Relaxed structures from a DFT study of the aqueous cleavage of the Zn-O bond of Zn(OH)(H2O)2-OZn(OH)(H2O)2 (a cluster model of an oxide of In, Ga, Zn or Sn, such as IGZO or ITO) by HF; 3 further explicit waters

They can include metastable forms and fragments. Learned potentials proposed many of the starting structures.

The reactants' complex (1 F, 17 H, 10 O and 2 Zn atoms, singlet), relaxed in B3LYP-D4 in a continuum of water:
30
pbc="F F F"
O -1.16 1.863 -3.473
Zn -0.933 1.357 -1.657
O 0.724 2.196 -0.833
O -2.429 1.982 -0.353
O -0.808 -0.515 -0.989
Zn -0.538 -0.623 0.977
O 1.436 -0.379 1.413
O -1.567 0.799 1.781
O -0.651 -2.58 1.511
F 2.646 0.523 -0.573
O 0.116 2.867 1.716
O 1.411 -3.517 0.179
O 1.568 -1.61 -1.752
H -1.923 1.411 -3.86
H 1.502 1.559 -0.776
H 0.549 2.484 0.105
H -2.218 1.574 0.553
H -2.104 0.558 2.549
H 1.862 -1.212 1.67
H -2.473 2.942 -0.221
H -1.574 -1.042 -1.263
H 0.088 -3.052 1.011
H -1.479 -3.024 1.266
H 1.979 -0.016 0.626
H -0.505 2.103 1.883
H 0.863 2.728 2.318
H 1.522 -2.856 -0.56
H 1.338 -4.381 -0.253
H 2.109 -0.865 -1.392
H 0.649 -1.275 -1.602

The products' complex (1 F, 17 H, 10 O and 2 Zn atoms, singlet), relaxed in B3LYP-D4 in a continuum of water:
30
pbc="F F F"
O -1.677 0.019 -0.816
Zn 0.338 -0.266 -0.977
O 0.528 -1.557 -2.546
O 1.234 1.442 -1.194
O 0.705 -1.224 0.683
Zn -0.61 2.009 1.984
O -2.161 0.962 1.467
O 1.015 0.822 2.244
O -0.093 3.067 0.294
F -0.716 3.248 3.422
O -1.005 -3.602 -1.924
O 3.064 1.76 0.721
O -1.222 -3.047 0.725
H -2.033 0.652 -1.458
H -0.046 -2.37 -2.386
H 0.263 -1.196 -3.407
H 0.408 2.472 -0.372
H 1.393 1.702 -2.112
H -1.914 0.399 0.134
H 0.891 -0.032 1.7
H 1.815 1.239 1.828
H 1.546 -1.703 0.642
H -0.861 3.422 -0.179
H -2.339 0.246 2.093
H -1.123 -3.462 -0.945
H -0.574 -4.466 -2.01
H 2.467 1.682 -0.076
H 3.261 2.705 0.801
H -0.505 -2.344 0.771
H -2.05 -2.575 0.896

An intermediate (1 F, 17 H, 10 O and 2 Zn atoms, singlet), relaxed in B3LYP-D4 in a continuum of water:
30
pbc="F F F"
O -0.27 2.875 -1.372
Zn -0.038 1.559 0.179
O 0.225 2.312 1.918
O -1.803 0.521 0.172
O 1.218 0.224 -0.594
Zn 0.391 -1.372 -1.47
O 0.049 -2.678 0.102
O 2.679 -0.798 1.457
O -1.381 -0.781 -2.036
F 1.565 -2.284 -2.653
O -1.194 1.466 -3.377
O 0.716 0.05 3.248
O -1.2 -1.349 2.052
H -0.88 3.608 -1.194
H 0.994 2.901 1.937
H 2.705 -1.759 1.333
H -1.751 -0.154 0.894
H -1.802 -0.017 -0.687
H 0.853 -3.083 0.463
H 2.164 -0.452 0.681
H -1.782 -1.803 2.679
H -1.96 -1.487 -2.357
H 0.549 0.942 2.822
H 1.858 0.65 -1.183
H -0.54 1.356 -4.084
H -0.629 2.393 -2.185
H -1.28 0.56 -2.942
H 1.473 -0.308 2.729
H -0.411 -2.24 0.875
H -0.515 -0.853 2.594

An intermediate (1 F, 17 H, 10 O and 2 Zn atoms, singlet), relaxed in B3LYP-D4 in a continuum of water:
30
pbc="F F F"
O -1.29 3.172 -0.584
Zn -1.31 1.537 0.392
O -0.76 0.772 2.066
O -3.121 0.659 -0.104
O -0.105 0.232 -0.853
Zn -0.616 -1.765 -0.612
O 0.62 -2.921 -1.477
O 2.338 0.366 -0.125
O -0.514 -1.716 1.436
F -2.518 -1.684 -0.932
O -0.525 1.943 -2.835
O 1.852 1.139 2.451
O 2.936 -2.291 -0.367
H -0.837 2.535 -2.089
H -1.347 0.989 2.804
H 0.89 0.328 -0.592
H -2.979 -0.27 -0.459
H -3.607 1.142 -0.791
H 2.146 0.513 3.13
H 2.615 -0.586 -0.148
H 2.07 -2.609 -0.769
H -0.617 -0.757 1.778
H 0.862 1.014 2.386
H -0.215 0.671 -1.745
H -1.296 1.819 -3.409
H -0.632 3.795 -0.245
H 0.333 -2.039 1.782
H 2.266 0.608 0.833
H 0.356 -3.849 -1.405
H 3.005 -2.747 0.485
